Relaxed surfaces of NiCu17P9 (I-4m2)

Miller indices refer to the conventional cell with roughly a = 11.5 Å, c = 5.4 Å. A slab's termination, or an adsorbate's site, needn't be the most stable one. Unless it was free, the lattice is the bulk crystal's, which may come from another functional.

A (301) slab (51 Cu, 3 Ni and 27 P atoms), relaxed in r2SCAN with the first 45 atoms held:
81
Lattice="11.5229 0 0 5.7614 9.9789 0 0 0 22.0161" pbc="T T F"
Cu 3.839 2.222 6.249
Cu 7.684 2.222 6.249
Cu 9.606 5.543 6.227
Cu 13.44 5.543 6.227
Cu 11.523 8.865 6.233
Cu 11.523 2.223 6.289
Cu 5.761 5.518 6.251
Cu 7.703 8.879 6.286
Cu 15.343 8.879 6.286
P 1.935 3.33 6.593
P 9.588 3.33 6.593
P 3.85 6.649 6.566
P 7.672 6.649 6.566
P 11.523 6.658 6.573
P 5.761 9.966 6.6
P 3.881 0.023 6.67
P 7.642 0.023 6.67
P 5.761 3.289 6.661
Cu 1.915 1.111 7.419
Ni 5.761 1.109 7.378
Cu 9.607 1.111 7.419
Cu 3.829 4.448 7.429
Cu 7.694 4.448 7.429
Cu 11.523 4.444 7.416
Cu 9.601 7.746 7.412
Cu 13.444 7.746 7.412
Cu 5.761 7.759 7.443
Cu 1.943 3.336 8.988
Cu 5.761 3.326 8.981
Cu 9.58 3.336 8.988
Cu 7.686 6.655 8.978
Cu 11.523 6.656 8.956
Cu 15.36 6.655 8.978
Cu 5.761 9.956 8.992
Cu 9.599 9.977 8.984
Cu 13.447 9.977 8.984
P 5.761 1.108 9.694
P 1.919 1.11 9.764
P 9.604 1.11 9.764
P 11.523 4.435 9.765
P 3.899 4.469 9.789
P 7.624 4.469 9.789
P 5.761 7.694 9.789
P 9.604 7.761 9.767
P 13.442 7.761 9.767
Ni 5.761 5.55 10.535
Cu 3.84 2.217 10.625
Cu 7.683 2.217 10.625
Cu 11.523 2.234 10.619
Cu 9.608 5.536 10.636
Cu 13.437 5.536 10.636
Cu 7.686 8.869 10.62
Cu 11.523 8.875 10.639
Cu 15.36 8.869 10.62
Cu 1.926 1.113 12.123
Cu 5.761 1.11 12.078
Cu 9.597 1.113 12.123
Cu 3.826 4.432 12.126
Cu 7.697 4.432 12.126
Cu 11.523 4.418 12.127
Cu 5.761 7.769 12.124
Cu 9.581 7.771 12.121
Cu 13.464 7.771 12.121
P 5.761 5.547 12.792
P 3.85 2.212 12.992
P 7.673 2.212 12.992
P 11.523 2.152 12.975
P 9.589 5.547 13.008
P 13.456 5.547 13.008
P 7.632 8.902 12.989
P 11.523 8.89 13.007
P 15.414 8.902 12.989
Cu 11.523 6.657 13.237
Ni 0 -0.001 13.259
Cu 5.761 3.339 13.274
Cu 9.617 3.319 13.296
Cu 13.428 3.319 13.296
Cu 3.855 6.664 13.304
Cu 7.668 6.664 13.304
Cu 9.59 9.973 13.302
Cu 13.455 9.973 13.302

A (301) slab (51 Cu, 3 Ni and 27 P atoms), relaxed in r2SCAN with the first 45 atoms held:
81
Lattice="11.5229 0 0 5.7614 9.9789 0 0 0 22.0161" pbc="T T F"
Cu 5.761 3.331 6.249
Cu 9.616 3.322 6.238
Cu 13.43 3.322 6.238
Cu 7.676 6.665 6.221
Cu 15.369 6.665 6.221
Cu 9.594 9.974 6.224
Cu 13.452 9.974 6.224
Cu 11.523 6.657 6.285
Ni 5.761 9.977 6.287
P 3.848 2.211 6.577
P 7.675 2.211 6.577
P 11.523 2.152 6.576
P 9.593 5.549 6.582
P 13.453 5.549 6.582
P 7.633 8.903 6.572
P 11.523 8.889 6.57
P 15.412 8.903 6.572
P 5.761 5.547 6.705
Cu 1.93 1.115 7.401
Cu 5.761 1.11 7.449
Cu 9.593 1.115 7.401
Cu 3.831 4.433 7.393
Cu 7.692 4.433 7.393
Cu 11.523 4.415 7.398
Cu 5.761 7.761 7.395
Cu 9.58 7.775 7.4
Cu 13.466 7.775 7.4
Cu 3.845 2.22 8.97
Cu 7.678 2.22 8.97
Cu 11.523 2.225 8.956
Ni 5.761 5.544 8.967
Cu 9.598 5.534 8.974
Cu 13.448 5.534 8.974
Cu 7.678 8.868 8.963
Cu 11.523 8.883 8.963
Cu 15.368 8.868 8.963
P 3.899 4.469 9.727
P 7.624 4.469 9.727
P 5.761 7.694 9.728
P 9.604 7.761 9.75
P 13.442 7.761 9.75
P 1.919 1.11 9.752
P 5.761 1.108 9.822
P 9.604 1.11 9.752
P 11.523 4.435 9.751
Cu 1.937 3.336 10.611
Cu 5.761 3.322 10.572
Cu 9.585 3.336 10.611
Cu 3.842 6.652 10.636
Cu 7.681 6.652 10.636
Cu 11.523 6.656 10.603
Cu 5.761 9.958 10.604
Cu 9.602 9.974 10.553
Cu 13.444 9.974 10.553
Cu 1.914 1.11 12.101
Ni 5.761 1.106 12.141
Cu 9.609 1.11 12.101
Cu 3.827 4.445 12.095
Cu 7.695 4.445 12.095
Cu 11.523 4.441 12.106
Cu 9.601 7.743 12.107
Cu 13.445 7.743 12.107
Cu 5.761 7.757 12.084
P 3.881 0.02 12.858
P 7.642 0.02 12.858
P 5.761 3.285 12.879
P 1.936 3.327 12.98
P 9.587 3.327 12.98
P 3.85 6.646 13.015
P 7.673 6.646 13.015
P 11.523 6.657 12.97
P 5.761 9.963 12.97
Cu 11.523 2.222 13.245
Cu 7.706 8.878 13.241
Cu 15.339 8.878 13.241
Cu 3.841 2.216 13.279
Cu 7.682 2.216 13.279
Cu 5.761 5.511 13.275
Cu 9.609 5.542 13.306
Cu 13.437 5.542 13.306
Cu 11.523 8.864 13.292

A (301) slab with H2O added as an adsorbate (51 Cu, 2 H, 3 Ni, 1 O and 27 P atoms), relaxed in r2SCAN with the first 45 atoms held:
84
Lattice="5.7614 9.9789 0 -5.7614 9.9789 0 0 0 22.0161" pbc="T T F"
Cu -1.917 5.543 6.227
Cu 1.917 5.543 6.227
Cu 0 8.865 6.233
Cu -1.923 12.201 6.249
Cu 1.923 12.201 6.249
Cu 0 2.223 6.289
Cu -3.82 8.879 6.286
Cu 3.82 8.879 6.286
Cu 0 15.497 6.251
P 0 6.658 6.573
P -3.827 13.309 6.593
P 3.827 13.309 6.593
P -1.911 16.628 6.566
P 1.911 16.628 6.566
P 0 19.944 6.6
P -1.88 10.002 6.67
P 1.88 10.002 6.67
P 0 13.268 6.661
Cu 0 4.444 7.416
Cu -1.921 7.746 7.412
Cu 1.921 7.746 7.412
Cu -3.846 11.09 7.419
Ni 0 11.088 7.378
Cu 3.846 11.09 7.419
Cu -1.933 14.426 7.429
Cu 1.933 14.426 7.429
Cu 0 17.738 7.443
Cu -3.837 6.655 8.978
Cu 0 6.656 8.956
Cu 3.837 6.655 8.978
Cu -1.924 9.977 8.984
Cu 1.924 9.977 8.984
Cu -3.819 13.315 8.988
Cu 0 13.305 8.981
Cu 3.819 13.315 8.988
Cu 0 19.935 8.992
P 0 11.087 9.694
P 0 4.435 9.765
P -1.919 7.761 9.767
P 1.919 7.761 9.767
P -3.842 11.089 9.764
P 3.842 11.089 9.764
P -1.863 14.448 9.789
P 1.863 14.448 9.789
P 0 17.673 9.789
Ni 0.001 15.535 10.547
Cu -1.914 5.535 10.616
Cu 1.913 5.539 10.593
Cu 0.002 8.872 10.629
Cu -1.912 12.203 10.637
Cu 1.914 12.204 10.64
Cu 0.001 2.201 10.688
Cu -3.875 8.885 10.686
Cu 3.86 8.897 10.657
Cu -0.001 4.372 12.126
Cu -1.984 7.802 12.118
Cu 2.047 7.758 12.134
Cu -0.002 11.076 12.091
Cu -3.735 11.152 12.088
Cu 3.742 11.16 12.09
Cu -1.939 14.435 12.138
Cu 1.939 14.413 12.14
Cu -0.071 17.629 12.099
Ni 0.004 0.006 12.508
P -0.012 15.508 12.818
P 1.948 5.551 12.945
P -1.936 5.555 12.977
P -0.004 8.895 12.986
P -1.907 12.189 13.034
P 1.907 12.191 13.042
P 0.002 2.132 13.091
Cu 0.012 6.663 13.079
P -3.921 8.916 13.087
P 3.919 8.907 13.06
Cu -1.902 3.329 13.337
Cu 1.906 3.329 13.324
Cu 1.938 9.954 13.313
Cu -0.004 13.313 13.291
Cu 1.895 16.651 13.308
Cu -1.939 9.965 13.358
Cu -1.885 16.62 13.601
O 3.693 6.695 15.764
H 2.802 6.387 15.965
H 3.7 7.631 15.993

A (301) slab with H2O added as an adsorbate (51 Cu, 2 H, 3 Ni, 1 O and 27 P atoms), relaxed in r2SCAN with the first 45 atoms held:
84
Lattice="5.7614 9.9789 0 -5.7614 9.9789 0 0 0 22.0161" pbc="T T F"
Cu -1.907 3.322 6.238
Cu 1.907 3.322 6.238
Cu -3.847 6.665 6.221
Cu 3.847 6.665 6.221
Cu -1.929 9.974 6.224
Cu 1.929 9.974 6.224
Cu 0 13.31 6.249
Cu 0 6.657 6.285
Ni 0 19.955 6.287
P 0 2.152 6.576
P -1.93 5.549 6.582
P 1.93 5.549 6.582
P -3.89 8.903 6.572
P 0 8.889 6.57
P 3.89 8.903 6.572
P -1.913 12.19 6.577
P 1.913 12.19 6.577
P 0 15.526 6.705
Cu 0 4.415 7.398
Cu -1.943 7.775 7.4
Cu 1.943 7.775 7.4
Cu -3.832 11.094 7.401
Cu 0 11.089 7.449
Cu 3.832 11.094 7.401
Cu -1.93 14.411 7.393
Cu 1.93 14.411 7.393
Cu 0 17.74 7.395
Cu 0 2.225 8.956
Cu -1.925 5.534 8.974
Cu 1.925 5.534 8.974
Cu -3.845 8.868 8.963
Cu 0 8.883 8.963
Cu 3.845 8.868 8.963
Cu -1.916 12.199 8.97
Cu 1.916 12.199 8.97
Ni 0 15.523 8.967
P -1.919 7.761 9.75
P 1.919 7.761 9.75
P -1.863 14.448 9.727
P 1.863 14.448 9.727
P 0 17.673 9.728
P 0 4.435 9.751
P -3.842 11.089 9.752
P 0 11.087 9.822
P 3.842 11.089 9.752
Cu -1.922 9.973 10.543
Cu 1.923 9.973 10.543
Cu -3.839 6.655 10.64
Cu 0 6.654 10.585
Cu 3.838 6.656 10.648
Cu -3.827 13.313 10.62
Cu 0 13.302 10.57
Cu 3.828 13.314 10.623
Cu 0.001 19.937 10.615
Cu -0.001 4.441 12.108
Cu -1.885 7.771 12.12
Cu 1.88 7.771 12.115
Cu -3.841 11.085 12.105
Ni -0.001 11.061 12.146
Cu 3.847 11.09 12.101
Cu -1.932 14.423 12.097
Cu 1.932 14.425 12.097
Cu 0.003 17.733 12.085
P -1.858 9.989 12.849
P 1.86 9.991 12.849
P -0.001 6.678 12.943
P -0.002 13.263 12.882
P -3.823 13.309 12.997
P 3.825 13.309 13.003
P -1.91 16.623 13.036
P 1.909 16.625 13.02
P 0.001 19.939 12.991
Cu 0.002 2.22 13.237
Cu -3.807 8.877 13.23
Cu 3.808 8.876 13.205
Cu -1.91 5.553 13.279
Cu 1.908 5.553 13.275
Cu -1.92 12.189 13.27
Cu 1.92 12.19 13.255
Cu 0.001 15.488 13.286
Cu -0.013 8.887 13.583
O 0.296 8.741 15.734
H 0.402 7.797 15.9
H 1.161 9.128 15.912

A (301) slab with NH3 added as an adsorbate (51 Cu, 3 H, 1 N, 3 Ni and 27 P atoms), relaxed in r2SCAN with the first 45 atoms held:
85
Lattice="5.7614 9.9789 0 -5.7614 9.9789 0 0 0 22.0161" pbc="T T F"
Cu -1.917 5.543 6.227
Cu 1.917 5.543 6.227
Cu 0 8.865 6.233
Cu -1.923 12.201 6.249
Cu 1.923 12.201 6.249
Cu 0 2.223 6.289
Cu -3.82 8.879 6.286
Cu 3.82 8.879 6.286
Cu 0 15.497 6.251
P 0 6.658 6.573
P -3.827 13.309 6.593
P 3.827 13.309 6.593
P -1.911 16.628 6.566
P 1.911 16.628 6.566
P 0 19.944 6.6
P -1.88 10.002 6.67
P 1.88 10.002 6.67
P 0 13.268 6.661
Cu 0 4.444 7.416
Cu -1.921 7.746 7.412
Cu 1.921 7.746 7.412
Cu -3.846 11.09 7.419
Ni 0 11.088 7.378
Cu 3.846 11.09 7.419
Cu -1.933 14.426 7.429
Cu 1.933 14.426 7.429
Cu 0 17.738 7.443
Cu -3.837 6.655 8.978
Cu 0 6.656 8.956
Cu 3.837 6.655 8.978
Cu -1.924 9.977 8.984
Cu 1.924 9.977 8.984
Cu -3.819 13.315 8.988
Cu 0 13.305 8.981
Cu 3.819 13.315 8.988
Cu 0 19.935 8.992
P 0 11.087 9.694
P 0 4.435 9.765
P -1.919 7.761 9.767
P 1.919 7.761 9.767
P -3.842 11.089 9.764
P 3.842 11.089 9.764
P -1.863 14.448 9.789
P 1.863 14.448 9.789
P 0 17.673 9.789
Ni 0.003 15.532 10.544
Cu -1.911 5.536 10.626
Cu 1.91 5.54 10.598
Cu 0.001 8.87 10.643
Cu 3.858 8.899 10.647
Cu -1.913 12.206 10.641
Cu 1.913 12.203 10.64
Cu 0 2.203 10.685
Cu -3.88 8.883 10.69
Cu 0.002 4.371 12.126
Cu 2.074 7.741 12.133
Cu -1.986 7.808 12.117
Cu -0.006 11.066 12.088
Cu -3.738 11.152 12.087
Cu 3.739 11.154 12.09
Cu -1.945 14.449 12.129
Cu 1.943 14.415 12.136
Cu -0.105 17.618 12.096
Ni -5.759 9.977 12.5
P -0.018 15.507 12.819
P -1.936 5.555 12.994
P 1.958 5.555 12.957
Cu 0.016 6.666 13.033
P -0.011 8.897 13.006
P -1.913 12.188 13.043
P 1.907 12.187 13.044
P 0.001 2.127 13.088
P -3.925 8.917 13.095
P 3.918 8.901 13.058
Cu -0.007 13.309 13.244
Cu -1.901 3.326 13.331
Cu 1.905 3.332 13.317
Cu 1.936 9.946 13.302
Cu 1.888 16.654 13.282
Cu -1.946 9.966 13.365
Cu -1.895 16.64 13.705
N -1.792 16.431 15.754
H -1.783 15.452 16.016
H -0.954 16.86 16.129
H 3.173 6.885 16.206

A (301) slab with NH3 added as an adsorbate (51 Cu, 3 H, 1 N, 3 Ni and 27 P atoms), relaxed in r2SCAN with the first 45 atoms held:
85
Lattice="5.7614 9.9789 0 -5.7614 9.9789 0 0 0 22.0161" pbc="T T F"
Cu -1.907 3.322 6.238
Cu 1.907 3.322 6.238
Cu -3.847 6.665 6.221
Cu 3.847 6.665 6.221
Cu -1.929 9.974 6.224
Cu 1.929 9.974 6.224
Cu 0 13.31 6.249
Cu 0 6.657 6.285
Ni 0 19.955 6.287
P 0 2.152 6.576
P -1.93 5.549 6.582
P 1.93 5.549 6.582
P -3.89 8.903 6.572
P 0 8.889 6.57
P 3.89 8.903 6.572
P -1.913 12.19 6.577
P 1.913 12.19 6.577
P 0 15.526 6.705
Cu 0 4.415 7.398
Cu -1.943 7.775 7.4
Cu 1.943 7.775 7.4
Cu -3.832 11.094 7.401
Cu 0 11.089 7.449
Cu 3.832 11.094 7.401
Cu -1.93 14.411 7.393
Cu 1.93 14.411 7.393
Cu 0 17.74 7.395
Cu 0 2.225 8.956
Cu -1.925 5.534 8.974
Cu 1.925 5.534 8.974
Cu -3.845 8.868 8.963
Cu 0 8.883 8.963
Cu 3.845 8.868 8.963
Cu -1.916 12.199 8.97
Cu 1.916 12.199 8.97
Ni 0 15.523 8.967
P -1.919 7.761 9.75
P 1.919 7.761 9.75
P -1.863 14.448 9.727
P 1.863 14.448 9.727
P 0 17.673 9.728
P 0 4.435 9.751
P -3.842 11.089 9.752
P 0 11.087 9.822
P 3.842 11.089 9.752
Cu -1.923 9.973 10.544
Cu 1.923 9.973 10.544
Cu -3.838 6.657 10.65
Cu 0 6.654 10.576
Cu 3.838 6.657 10.649
Cu -3.829 13.312 10.627
Cu 0 13.301 10.576
Cu 3.829 13.312 10.627
Cu 0 19.938 10.621
Cu 0 4.446 12.109
Cu -1.871 7.779 12.116
Cu 1.871 7.779 12.116
Ni 0 11.05 12.14
Cu -3.843 11.086 12.102
Cu 3.843 11.086 12.102
Cu -1.932 14.425 12.096
Cu 1.933 14.425 12.096
Cu 0 17.732 12.085
P 0 6.691 12.932
P -1.849 9.984 12.853
P 1.85 9.984 12.854
P 0 13.261 12.891
P -3.824 13.311 13.008
P 3.824 13.311 13.008
P -1.91 16.623 13.036
P 1.91 16.623 13.037
P 0 19.939 12.999
Cu 0 2.222 13.228
Cu -3.804 8.875 13.203
Cu 3.805 8.876 13.203
Cu -1.92 12.186 13.242
Cu 1.92 12.187 13.243
Cu -1.905 5.559 13.267
Cu 1.906 5.559 13.267
Cu 0 15.488 13.284
Cu 0.002 8.883 13.686
N -0.009 8.896 15.746
H -0.815 8.399 16.106
H 0.819 8.446 16.12
H -0.039 9.839 16.116

A (301) slab (51 Cu, 3 Ni and 27 P atoms), relaxed in r2SCAN with the first 45 atoms held:
81
Lattice="5.7614 9.9789 0 -5.7614 9.9789 0 0 0 22.0161" pbc="T T F"
Cu -1.917 5.543 6.227
Cu 1.917 5.543 6.227
Cu 0 8.865 6.233
Cu -1.923 12.201 6.249
Cu 1.923 12.201 6.249
Cu 0 2.223 6.289
Cu -3.82 8.879 6.286
Cu 3.82 8.879 6.286
Cu 0 15.497 6.251
P 0 6.658 6.573
P -3.827 13.309 6.593
P 3.827 13.309 6.593
P -1.911 16.628 6.566
P 1.911 16.628 6.566
P 0 19.944 6.6
P -1.88 10.002 6.67
P 1.88 10.002 6.67
P 0 13.268 6.661
Cu 0 4.444 7.416
Cu -1.921 7.746 7.412
Cu 1.921 7.746 7.412
Cu -3.846 11.09 7.419
Ni 0 11.088 7.378
Cu 3.846 11.09 7.419
Cu -1.933 14.426 7.429
Cu 1.933 14.426 7.429
Cu 0 17.738 7.443
Cu -3.837 6.655 8.978
Cu 0 6.656 8.956
Cu 3.837 6.655 8.978
Cu -1.924 9.977 8.984
Cu 1.924 9.977 8.984
Cu -3.819 13.315 8.988
Cu 0 13.305 8.981
Cu 3.819 13.315 8.988
Cu 0 19.935 8.992
P 0 11.087 9.694
P 0 4.435 9.765
P -1.919 7.761 9.767
P 1.919 7.761 9.767
P -3.842 11.089 9.764
P 3.842 11.089 9.764
P -1.863 14.448 9.789
P 1.863 14.448 9.789
P 0 17.673 9.789
Cu -1.914 5.537 10.607
Cu 1.915 5.537 10.607
Cu 0 8.875 10.616
Cu -1.911 12.202 10.635
Cu 1.912 12.202 10.635
Ni -0.001 15.535 10.559
Cu 0 2.202 10.687
Cu -3.866 8.89 10.681
Cu 3.865 8.89 10.68
Cu 0.001 4.378 12.129
Cu -1.98 7.798 12.121
Cu 1.98 7.798 12.121
Cu 0.001 11.081 12.096
Cu -3.734 11.158 12.09
Cu 3.735 11.158 12.09
Cu -1.94 14.41 12.14
Cu 1.941 14.412 12.141
Cu 0.001 17.642 12.091
Ni 0.001 0.014 12.503
P 0 15.509 12.835
P -1.934 5.551 12.963
P 1.936 5.551 12.962
P 0 8.897 12.969
P -1.906 12.194 13.033
P 1.907 12.194 13.034
P 0.001 2.134 13.085
Cu 0.001 6.661 13.149
P -3.921 8.919 13.084
P 3.922 8.919 13.083
Cu -1.9 3.328 13.346
Cu 1.901 3.328 13.347
Cu -3.85 6.67 13.342
Cu 3.851 6.67 13.342
Cu 0 13.313 13.313
Cu -1.936 9.966 13.354
Cu 1.937 9.965 13.354
